Relaxed structures from a DFT study of Mo(PhEt)2 adsorbed on Mo(110) precovered with 9.1 H per nm²

They can include metastable forms and reference structures, such as a clean host or a free molecule. Learned potentials proposed many of the starting structures, and made any amorphous part.

A slab (C16H36Mo101), relaxed in rev-vdW-DF2 with the first 50 atoms held:
153
Lattice="13.6343 0 0 -4.5448 12.8545 0 0 0 30" pbc="T T F"
Mo 0 0 6
Mo 2.727 0 6
Mo 5.454 0 6
Mo 8.181 0 6
Mo 10.907 0 6
Mo -0.909 2.571 6
Mo 1.818 2.571 6
Mo 4.545 2.571 6
Mo 7.272 2.571 6
Mo 9.998 2.571 6
Mo -1.818 5.142 6
Mo 0.909 5.142 6
Mo 3.636 5.142 6
Mo 6.363 5.142 6
Mo 9.089 5.142 6
Mo -2.727 7.713 6
Mo 0 7.713 6
Mo 2.727 7.713 6
Mo 5.454 7.713 6
Mo 8.181 7.713 6
Mo -3.636 10.284 6
Mo -0.909 10.284 6
Mo 1.818 10.284 6
Mo 4.545 10.284 6
Mo 7.272 10.284 6
Mo 0.909 1.286 8.226
Mo 3.636 1.286 8.226
Mo 6.363 1.286 8.226
Mo 9.089 1.286 8.226
Mo 11.816 1.286 8.226
Mo 0 3.856 8.226
Mo 2.727 3.856 8.226
Mo 5.454 3.856 8.226
Mo 8.181 3.856 8.226
Mo 10.907 3.856 8.226
Mo -0.909 6.427 8.226
Mo 1.818 6.427 8.226
Mo 4.545 6.427 8.226
Mo 7.272 6.427 8.226
Mo 9.999 6.427 8.226
Mo -1.818 8.998 8.226
Mo 0.909 8.998 8.226
Mo 3.636 8.998 8.226
Mo 6.363 8.998 8.226
Mo 9.089 8.998 8.226
Mo -2.727 11.569 8.226
Mo 0 11.569 8.226
Mo 2.727 11.569 8.226
Mo 5.454 11.569 8.226
Mo 8.181 11.569 8.226
Mo -0.908 2.568 10.447
Mo 1.828 2.564 10.45
Mo 7.282 2.574 10.45
Mo 0.913 5.144 10.448
Mo 6.368 5.146 10.449
Mo 9.099 5.142 10.449
Mo 2.731 7.706 10.435
Mo 8.171 7.722 10.446
Mo -0.917 10.277 10.447
Mo 0.917 12.846 10.437
Mo 6.37 12.853 10.436
Mo 4.56 2.566 10.453
Mo 10.003 2.57 10.454
Mo -1.817 5.139 10.458
Mo 3.64 5.143 10.46
Mo -2.725 7.703 10.451
Mo 0.001 7.709 10.455
Mo 5.44 7.72 10.457
Mo 1.84 10.273 10.457
Mo 4.56 10.278 10.467
Mo 7.259 10.299 10.46
Mo 9.995 10.277 10.453
Mo -1.809 12.842 10.454
Mo 3.658 12.831 10.463
Mo -4.543 12.852 10.457
Mo 0.936 1.279 12.626
Mo 3.647 1.279 12.623
Mo 6.399 1.264 12.609
Mo 9.176 1.265 12.592
Mo 11.885 1.283 12.6
Mo 0.054 3.821 12.636
Mo 2.743 3.836 12.625
Mo 1.841 6.376 12.616
Mo 4.551 6.392 12.609
Mo 7.279 6.406 12.584
Mo 10.005 6.426 12.635
Mo 0.944 8.932 12.577
Mo 9.11 9.01 12.589
Mo 0.031 11.532 12.619
Mo 2.703 11.579 12.589
Mo 8.202 11.571 12.61
Mo 5.476 3.805 12.664
Mo 8.214 3.815 12.653
Mo 10.947 3.839 12.653
Mo -0.871 6.404 12.66
Mo -1.77 8.981 12.657
Mo 3.644 9.006 12.682
Mo 6.404 8.957 12.663
Mo -2.673 11.568 12.669
Mo 5.43 11.562 12.713
H 13.101 0.37 13.746
H 12.234 2.939 13.744
H 0.402 5.484 13.749
H 5.839 5.499 13.71
H 8.546 5.519 13.714
H 11.289 5.517 13.732
H 10.366 8.098 13.718
H 9.471 10.662 13.72
H 1.431 12.478 13.731
H 2.21 0.389 13.757
H 4.005 2.932 13.755
H 6.749 2.902 13.762
H 9.491 2.937 13.752
H 3.11 5.525 13.755
H -0.503 8.073 13.757
H -1.403 10.667 13.77
C 3.907 10.744 14.632
H 10.045 0.723 14.762
C 5 8.48 14.8
C 3.784 9.287 14.918
H 2.988 11.308 14.885
H 4.951 7.411 15.033
C 6.296 9.155 14.975
H 2.813 8.812 15.107
C 6.366 10.612 15.064
C 5.166 11.429 15.057
H 7.185 8.56 15.207
H 7.329 11.067 15.315
H 7.635 0.572 15.473
C 9.744 0.011 15.576
C 8.455 0.526 16.207
H 10.58 0.08 16.295
H 8.609 1.551 16.576
H 1.41 9.958 16.565
Mo 4.976 9.795 16.71
H 3.591 12.744 17.044
H 0.118 8.979 17.288
H 2.166 7.641 17.409
C 1.061 9.5 17.504
H 4.432 7.12 18.025
C 2.088 8.52 18.072
C 4.596 8.181 18.225
H 0.833 10.313 18.208
H 6.777 7.99 18.313
C 3.482 9.066 18.291
C 5.933 8.678 18.389
C 3.727 10.456 18.49
H 2.893 11.156 18.494
C 6.157 10.054 18.669
C 5.061 10.951 18.663
H 7.174 10.433 18.779
H 5.228 12.019 18.813
H 1.721 8.13 19.04

A slab (C16H36Mo101), relaxed in rev-vdW-DF2 with the first 50 atoms held:
153
Lattice="13.6343 0 0 -4.5448 12.8545 0 0 0 30" pbc="T T F"
Mo 0 0 6
Mo 2.727 0 6
Mo 5.454 0 6
Mo 8.181 0 6
Mo 10.907 0 6
Mo -0.909 2.571 6
Mo 1.818 2.571 6
Mo 4.545 2.571 6
Mo 7.272 2.571 6
Mo 9.998 2.571 6
Mo -1.818 5.142 6
Mo 0.909 5.142 6
Mo 3.636 5.142 6
Mo 6.363 5.142 6
Mo 9.089 5.142 6
Mo -2.727 7.713 6
Mo 0 7.713 6
Mo 2.727 7.713 6
Mo 5.454 7.713 6
Mo 8.181 7.713 6
Mo -3.636 10.284 6
Mo -0.909 10.284 6
Mo 1.818 10.284 6
Mo 4.545 10.284 6
Mo 7.272 10.284 6
Mo 0.909 1.286 8.226
Mo 3.636 1.286 8.226
Mo 6.363 1.286 8.226
Mo 9.089 1.286 8.226
Mo 11.816 1.286 8.226
Mo 0 3.856 8.226
Mo 2.727 3.856 8.226
Mo 5.454 3.856 8.226
Mo 8.181 3.856 8.226
Mo 10.907 3.856 8.226
Mo -0.909 6.427 8.226
Mo 1.818 6.427 8.226
Mo 4.545 6.427 8.226
Mo 7.272 6.427 8.226
Mo 9.999 6.427 8.226
Mo -1.818 8.998 8.226
Mo 0.909 8.998 8.226
Mo 3.636 8.998 8.226
Mo 6.363 8.998 8.226
Mo 9.089 8.998 8.226
Mo -2.727 11.569 8.226
Mo 0 11.569 8.226
Mo 2.727 11.569 8.226
Mo 5.454 11.569 8.226
Mo 8.181 11.569 8.226
Mo 8.185 0.003 10.446
Mo -0.9 2.555 10.448
Mo 1.823 2.562 10.439
Mo -1.811 5.138 10.448
Mo 0.009 7.708 10.448
Mo 8.192 7.712 10.442
Mo -0.904 10.281 10.442
Mo 9.081 12.853 10.45
Mo 2.732 -0.001 10.458
Mo 5.458 0.002 10.454
Mo 4.544 2.554 10.454
Mo 7.258 2.58 10.455
Mo 9.985 2.574 10.453
Mo 0.926 5.137 10.451
Mo 3.657 5.129 10.464
Mo 6.374 5.132 10.46
Mo 9.082 5.149 10.455
Mo 2.735 7.709 10.451
Mo 5.475 7.697 10.454
Mo 10.908 7.701 10.454
Mo 1.815 10.287 10.457
Mo 4.555 10.278 10.452
Mo 7.279 10.283 10.453
Mo 9.994 10.289 10.452
Mo 6.371 12.847 10.452
Mo 0.946 1.264 12.631
Mo 3.63 1.267 12.607
Mo 6.376 1.256 12.6
Mo 9.08 1.276 12.561
Mo 0.03 3.835 12.618
Mo 2.739 3.806 12.617
Mo 10.925 3.858 12.6
Mo -0.879 6.432 12.619
Mo 4.549 6.399 12.615
Mo 7.319 6.374 12.646
Mo 10.043 6.44 12.63
Mo -1.754 8.967 12.63
Mo 0.928 8.974 12.617
Mo 3.676 8.978 12.636
Mo 6.434 8.987 12.601
Mo 9.125 8.993 12.618
Mo -2.702 11.538 12.611
Mo 2.738 11.54 12.612
Mo 5.461 11.573 12.65
Mo 11.845 1.286 12.653
Mo 8.27 3.817 12.695
Mo 5.523 3.858 12.695
Mo 1.83 6.4 12.664
Mo 0.008 11.548 12.675
Mo 8.214 11.539 12.661
H 4.897 0.346 13.72
H 10.358 0.4 13.712
H 13.13 0.37 13.74
H 12.188 2.956 13.735
H 3.076 5.431 13.734
H 0.384 5.514 13.743
H 11.304 5.522 13.725
H 2.204 8.071 13.729
H 4.983 8.116 13.711
H 1.294 10.65 13.746
H 6.744 10.645 13.736
H 4.011 10.667 13.734
H 2.395 2.17 13.78
H 10.385 8.088 13.753
H 9.478 10.639 13.75
H -1.431 10.659 13.756
C 5.776 5.49 14.618
H 6.693 1.182 14.759
C 8.269 5.413 14.762
H 4.868 6.068 14.888
C 7.045 6.214 14.881
C 8.198 3.962 15.05
C 5.708 4.051 15.014
H 9.22 5.903 15.01
H 7.08 7.3 15.03
C 6.924 3.293 15.262
H 4.749 3.635 15.335
H 9.118 3.463 15.359
H 8.95 1.273 15.707
C 6.845 1.843 15.66
H 5.927 1.696 16.254
C 8.069 1.277 16.369
H 7.884 0.234 16.659
Mo 6.957 5.01 16.709
H 10.518 5.154 16.67
H 8.314 1.856 17.271
H -1.905 6.11 17.544
H 9.627 7.379 17.601
C 10.789 5.553 17.659
H 7.295 7.746 18.013
C 9.698 6.467 18.219
C 7.165 6.685 18.246
H 4.983 6.802 18.168
H 10.992 4.699 18.321
C 8.318 5.861 18.32
C 5.847 6.15 18.302
C 8.108 4.452 18.541
H 8.968 3.783 18.597
H 4.66 4.329 18.618
C 5.664 4.749 18.554
C 6.798 3.926 18.737
H 6.667 2.855 18.902
H 10.001 6.809 19.226

A slab (C16H36Mo101), relaxed in rev-vdW-DF2 with the first 50 atoms held:
153
Lattice="13.6343 0 0 -4.5448 12.8545 0 0 0 30" pbc="T T F"
Mo 0 0 6
Mo 2.727 0 6
Mo 5.454 0 6
Mo 8.181 0 6
Mo 10.907 0 6
Mo -0.909 2.571 6
Mo 1.818 2.571 6
Mo 4.545 2.571 6
Mo 7.272 2.571 6
Mo 9.998 2.571 6
Mo -1.818 5.142 6
Mo 0.909 5.142 6
Mo 3.636 5.142 6
Mo 6.363 5.142 6
Mo 9.089 5.142 6
Mo -2.727 7.713 6
Mo 0 7.713 6
Mo 2.727 7.713 6
Mo 5.454 7.713 6
Mo 8.181 7.713 6
Mo -3.636 10.284 6
Mo -0.909 10.284 6
Mo 1.818 10.284 6
Mo 4.545 10.284 6
Mo 7.272 10.284 6
Mo 0.909 1.286 8.226
Mo 3.636 1.286 8.226
Mo 6.363 1.286 8.226
Mo 9.089 1.286 8.226
Mo 11.816 1.286 8.226
Mo 0 3.856 8.226
Mo 2.727 3.856 8.226
Mo 5.454 3.856 8.226
Mo 8.181 3.856 8.226
Mo 10.907 3.856 8.226
Mo -0.909 6.427 8.226
Mo 1.818 6.427 8.226
Mo 4.545 6.427 8.226
Mo 7.272 6.427 8.226
Mo 9.999 6.427 8.226
Mo -1.818 8.998 8.226
Mo 0.909 8.998 8.226
Mo 3.636 8.998 8.226
Mo 6.363 8.998 8.226
Mo 9.089 8.998 8.226
Mo -2.727 11.569 8.226
Mo 0 11.569 8.226
Mo 2.727 11.569 8.226
Mo 5.454 11.569 8.226
Mo 8.181 11.569 8.226
Mo 10.919 -0.001 10.436
Mo 7.282 2.572 10.449
Mo 6.367 5.144 10.448
Mo 9.095 5.142 10.449
Mo 2.728 7.701 10.438
Mo 8.166 7.723 10.45
Mo 10.9 7.705 10.442
Mo -0.91 10.278 10.444
Mo 0.913 12.853 10.435
Mo -0.909 2.573 10.454
Mo 1.827 2.565 10.455
Mo 4.559 2.57 10.457
Mo 10.002 2.569 10.452
Mo 0.911 5.146 10.452
Mo 3.643 5.142 10.46
Mo 11.81 5.148 10.457
Mo 0.001 7.711 10.451
Mo 5.438 7.719 10.455
Mo 1.832 10.266 10.464
Mo 4.56 10.277 10.462
Mo 7.261 10.299 10.464
Mo 9.999 10.268 10.451
Mo -4.535 12.844 10.457
Mo -1.802 12.843 10.454
Mo 3.658 12.832 10.46
Mo 3.672 1.24 12.624
Mo 6.405 1.266 12.611
Mo 9.176 1.266 12.593
Mo 11.871 1.285 12.592
Mo 2.753 3.837 12.649
Mo 8.21 3.813 12.646
Mo -0.893 6.4 12.614
Mo 1.804 6.411 12.616
Mo 4.537 6.385 12.603
Mo 7.277 6.404 12.581
Mo 10.008 6.432 12.646
Mo -1.78 8.979 12.629
Mo 0.918 8.957 12.584
Mo 9.126 9.013 12.604
Mo 0.021 11.527 12.646
Mo -2.682 11.572 12.638
Mo 2.717 11.581 12.578
Mo 8.197 11.583 12.608
Mo 0.942 1.27 12.661
Mo 0.029 3.834 12.658
Mo 5.472 3.802 12.666
Mo 10.934 3.836 12.663
Mo 3.645 9.002 12.672
Mo 6.404 8.959 12.666
Mo 5.436 11.555 12.713
H 4.019 2.916 13.747
H 0.366 5.521 13.744
H 3.085 5.527 13.741
H 5.828 5.501 13.706
H 8.546 5.516 13.711
H 11.278 5.511 13.734
H 10.38 8.103 13.741
H 9.483 10.676 13.717
H 1.436 12.482 13.722
H 2.227 0.354 13.765
H 13.095 0.383 13.75
H 1.306 2.939 13.756
H 6.752 2.909 13.766
H 9.473 2.937 13.76
H 12.207 2.942 13.754
H -0.33 9.87 13.761
C 3.898 10.741 14.64
H 10.049 0.708 14.767
C 4.979 8.468 14.777
C 3.766 9.282 14.905
H 2.981 11.308 14.887
H 4.923 7.4 15.015
C 6.279 9.134 14.975
H 2.793 8.814 15.096
C 6.356 10.59 15.068
C 5.162 11.415 15.061
H 7.162 8.534 15.216
H 7.32 11.04 15.326
H 7.64 0.568 15.479
C 5.202 12.851 15.581
C 8.459 0.516 16.214
H 10.583 0.061 16.3
H 8.618 1.538 16.587
H 1.385 9.941 16.568
Mo 4.955 9.774 16.707
H 3.592 12.731 17.047
H 0.096 8.954 17.282
H 2.147 7.618 17.389
C 1.039 9.474 17.503
H 4.412 7.093 18.009
C 2.068 8.49 18.06
C 4.576 8.153 18.215
H 0.81 10.28 18.215
H 6.756 7.961 18.304
C 3.461 9.038 18.281
C 5.912 8.649 18.384
C 3.705 10.426 18.49
H 2.87 11.127 18.495
C 6.136 10.025 18.662
C 5.039 10.921 18.662
H 7.154 10.403 18.773
H 5.205 11.989 18.814
H 1.703 8.091 19.024

A slab (C16H36Mo101), relaxed in rev-vdW-DF2 with the first 50 atoms held:
153
Lattice="13.6343 0 0 -4.5448 12.8545 0 0 0 30" pbc="T T F"
Mo 0 0 6
Mo 2.727 0 6
Mo 5.454 0 6
Mo 8.181 0 6
Mo 10.907 0 6
Mo -0.909 2.571 6
Mo 1.818 2.571 6
Mo 4.545 2.571 6
Mo 7.272 2.571 6
Mo 9.998 2.571 6
Mo -1.818 5.142 6
Mo 0.909 5.142 6
Mo 3.636 5.142 6
Mo 6.363 5.142 6
Mo 9.089 5.142 6
Mo -2.727 7.713 6
Mo 0 7.713 6
Mo 2.727 7.713 6
Mo 5.454 7.713 6
Mo 8.181 7.713 6
Mo -3.636 10.284 6
Mo -0.909 10.284 6
Mo 1.818 10.284 6
Mo 4.545 10.284 6
Mo 7.272 10.284 6
Mo 0.909 1.286 8.226
Mo 3.636 1.286 8.226
Mo 6.363 1.286 8.226
Mo 9.089 1.286 8.226
Mo 11.816 1.286 8.226
Mo 0 3.856 8.226
Mo 2.727 3.856 8.226
Mo 5.454 3.856 8.226
Mo 8.181 3.856 8.226
Mo 10.907 3.856 8.226
Mo -0.909 6.427 8.226
Mo 1.818 6.427 8.226
Mo 4.545 6.427 8.226
Mo 7.272 6.427 8.226
Mo 9.999 6.427 8.226
Mo -1.818 8.998 8.226
Mo 0.909 8.998 8.226
Mo 3.636 8.998 8.226
Mo 6.363 8.998 8.226
Mo 9.089 8.998 8.226
Mo -2.727 11.569 8.226
Mo 0 11.569 8.226
Mo 2.727 11.569 8.226
Mo 5.454 11.569 8.226
Mo 8.181 11.569 8.226
Mo 10.92 -0.001 10.435
Mo 7.282 2.572 10.449
Mo 6.368 5.145 10.448
Mo 9.095 5.142 10.449
Mo 2.729 7.702 10.439
Mo 10.9 7.705 10.442
Mo -0.91 10.279 10.444
Mo 0.913 12.853 10.435
Mo -0.909 2.574 10.453
Mo 1.828 2.566 10.455
Mo 4.559 2.571 10.457
Mo 10.002 2.57 10.451
Mo 0.911 5.146 10.452
Mo 3.643 5.143 10.46
Mo 11.81 5.148 10.457
Mo 0.002 7.711 10.452
Mo 5.439 7.719 10.455
Mo 8.166 7.723 10.45
Mo 1.832 10.266 10.465
Mo 4.56 10.277 10.462
Mo 7.262 10.299 10.465
Mo 9.999 10.268 10.451
Mo -4.535 12.844 10.457
Mo -1.801 12.843 10.454
Mo 3.658 12.832 10.46
Mo 3.672 1.24 12.624
Mo 6.405 1.267 12.611
Mo 9.176 1.268 12.593
Mo 11.873 1.287 12.591
Mo 2.754 3.838 12.65
Mo 8.21 3.814 12.646
Mo -0.892 6.401 12.614
Mo 1.805 6.412 12.617
Mo 4.537 6.386 12.602
Mo 7.277 6.406 12.582
Mo 10.008 6.433 12.646
Mo -1.779 8.979 12.629
Mo 0.92 8.958 12.584
Mo 9.127 9.014 12.603
Mo 0.022 11.528 12.647
Mo -2.681 11.573 12.638
Mo 2.719 11.583 12.579
Mo 8.198 11.584 12.608
Mo 0.943 1.271 12.661
Mo 0.03 3.835 12.658
Mo 5.472 3.803 12.666
Mo 10.934 3.837 12.663
Mo 3.647 9.004 12.675
Mo 6.404 8.96 12.667
Mo 5.437 11.558 12.711
H 13.095 0.384 13.75
H 4.019 2.916 13.747
H 0.366 5.522 13.744
H 3.085 5.528 13.742
H 5.828 5.503 13.706
H 8.546 5.517 13.711
H 11.279 5.512 13.734
H 10.381 8.104 13.741
H 9.484 10.677 13.717
H 1.438 12.482 13.723
H 2.227 0.354 13.766
H 1.306 2.939 13.756
H 6.752 2.911 13.766
H 9.474 2.94 13.759
H 12.207 2.943 13.753
H -0.329 9.87 13.762
C 3.909 10.757 14.639
H 10.064 0.723 14.749
C 4.987 8.483 14.788
C 3.776 9.299 14.909
H 2.994 11.327 14.886
H 4.93 7.416 15.027
C 6.288 9.149 14.976
H 2.803 8.835 15.107
C 6.369 10.605 15.059
C 5.175 11.432 15.056
H 7.171 8.548 15.218
H 7.333 11.054 15.314
H 7.657 0.585 15.479
C 9.765 0.016 15.568
C 8.484 0.542 16.206
H 10.607 0.084 16.28
H 8.646 1.57 16.564
H 1.411 10.012 16.577
Mo 4.971 9.801 16.708
H 3.626 12.769 17.052
H 0.106 9.071 17.324
H 2.13 7.695 17.444
C 1.061 9.575 17.525
H 4.392 7.141 18.037
C 2.073 8.582 18.098
C 4.576 8.2 18.232
H 0.855 10.403 18.219
H 6.753 7.969 18.306
C 3.478 9.105 18.3
C 5.922 8.672 18.387
C 3.749 10.489 18.499
H 2.927 11.204 18.508
C 6.174 10.046 18.65
H 7.199 10.407 18.748
C 5.093 10.963 18.653
H 5.28 12.028 18.795
H 1.705 8.212 19.072

A slab (C16H36Mo101, net moment 0.4 μB), relaxed in rev-vdW-DF2 with the first 50 atoms held:
153
Lattice="13.6343 0 0 -4.5448 12.8545 0 0 0 30" pbc="T T F"
Mo 0 0 6
Mo 2.727 0 6
Mo 5.454 0 6
Mo 8.181 0 6
Mo 10.907 0 6
Mo -0.909 2.571 6
Mo 1.818 2.571 6
Mo 4.545 2.571 6
Mo 7.272 2.571 6
Mo 9.998 2.571 6
Mo -1.818 5.142 6
Mo 0.909 5.142 6
Mo 3.636 5.142 6
Mo 6.363 5.142 6
Mo 9.089 5.142 6
Mo -2.727 7.713 6
Mo 0 7.713 6
Mo 2.727 7.713 6
Mo 5.454 7.713 6
Mo 8.181 7.713 6
Mo -3.636 10.284 6
Mo -0.909 10.284 6
Mo 1.818 10.284 6
Mo 4.545 10.284 6
Mo 7.272 10.284 6
Mo 0.909 1.286 8.226
Mo 3.636 1.286 8.226
Mo 6.363 1.286 8.226
Mo 9.089 1.286 8.226
Mo 11.816 1.286 8.226
Mo 0 3.856 8.226
Mo 2.727 3.856 8.226
Mo 5.454 3.856 8.226
Mo 8.181 3.856 8.226
Mo 10.907 3.856 8.226
Mo -0.909 6.427 8.226
Mo 1.818 6.427 8.226
Mo 4.545 6.427 8.226
Mo 7.272 6.427 8.226
Mo 9.999 6.427 8.226
Mo -1.818 8.998 8.226
Mo 0.909 8.998 8.226
Mo 3.636 8.998 8.226
Mo 6.363 8.998 8.226
Mo 9.089 8.998 8.226
Mo -2.727 11.569 8.226
Mo 0 11.569 8.226
Mo 2.727 11.569 8.226
Mo 5.454 11.569 8.226
Mo 8.181 11.569 8.226
Mo 1.83 2.563 10.448
Mo -1.806 5.137 10.441
Mo 0.913 5.135 10.45
Mo 3.643 5.136 10.449
Mo 6.372 5.136 10.445
Mo -1.809 12.848 10.443
Mo 3.637 12.848 10.446
Mo 10.904 0.001 10.453
Mo -0.906 2.571 10.456
Mo 4.546 2.571 10.456
Mo 7.273 2.574 10.462
Mo 10.005 2.567 10.451
Mo 9.102 5.132 10.451
Mo -2.729 7.716 10.458
Mo 0.008 7.713 10.452
Mo 2.728 7.711 10.459
Mo 5.47 7.71 10.45
Mo 8.182 7.709 10.455
Mo -3.634 10.283 10.457
Mo -0.901 10.286 10.455
Mo 1.821 10.277 10.452
Mo 4.548 10.284 10.454
Mo 7.276 10.281 10.459
Mo -4.535 12.842 10.45
Mo 0.91 12.847 10.456
Mo 3.674 1.25 12.605
Mo 9.163 1.244 12.641
Mo 0.93 1.261 12.612
Mo 6.392 1.266 12.627
Mo 11.821 1.28 12.602
Mo 5.49 3.838 12.634
Mo 10.935 3.818 12.643
Mo 0.011 3.852 12.587
Mo 8.19 3.866 12.632
Mo -0.845 6.383 12.621
Mo 1.849 6.415 12.619
Mo 4.606 6.394 12.619
Mo 7.319 6.402 12.595
Mo 10.029 6.401 12.61
Mo -1.794 8.978 12.628
Mo 3.655 8.985 12.619
Mo -2.683 11.53 12.602
Mo 2.756 11.546 12.636
Mo -0.008 11.575 12.596
Mo 5.455 11.558 12.595
Mo 2.769 3.841 12.653
Mo 0.929 8.992 12.666
Mo 6.379 8.981 12.658
Mo 9.132 8.969 12.674
Mo 8.203 11.559 12.658
H 7.673 0.354 13.738
H 13.103 0.38 13.732
H 1.318 2.929 13.675
H 4.046 2.912 13.729
H 6.765 2.943 13.739
H 9.501 2.944 13.739
H 3.144 5.496 13.718
H 11.299 5.481 13.718
H -0.511 8.087 13.742
H 4.937 8.071 13.73
H 7.67 8.068 13.74
H 10.408 8.062 13.747
H 1.282 10.665 13.725
H 6.737 10.662 13.724
H 9.492 10.656 13.745
H 2.199 8.091 13.752
H 2.721 1.901 15.67
H 11.847 4.631 15.932
H 0.649 0.567 15.962
H -0.492 6.791 15.962
C -0.705 4.617 16.075
C 0.026 5.838 16.09
H -0.612 2.454 16.249
C -0.032 3.378 16.262
C 1.434 5.808 16.292
H 2.004 6.739 16.307
C 1.379 3.331 16.471
C 2.097 4.565 16.484
C 2.137 2.032 16.603
H 3.178 4.551 16.642
C 1.291 0.784 16.83
H -2.606 12.763 16.976
H 2.886 2.143 17.407
H 0.643 0.884 17.715
Mo 0.439 4.736 18.044
H -1.225 6.939 19.346
H 11.338 4.663 19.415
C -1.226 4.769 19.594
C -0.62 6.056 19.555
H 1.256 7.165 19.707
H -0.89 2.626 19.822
C -0.426 3.615 19.825
C 0.783 6.183 19.76
H 1.371 1.626 19.853
H 2.821 2.637 19.882
C 0.984 3.725 20.021
C 1.574 5.024 19.991
H 2.655 5.122 20.118
C 1.821 2.512 20.328
C 1.954 2.281 21.839
H 2.565 1.391 22.049
H 0.967 2.135 22.302
H 2.428 3.144 22.328
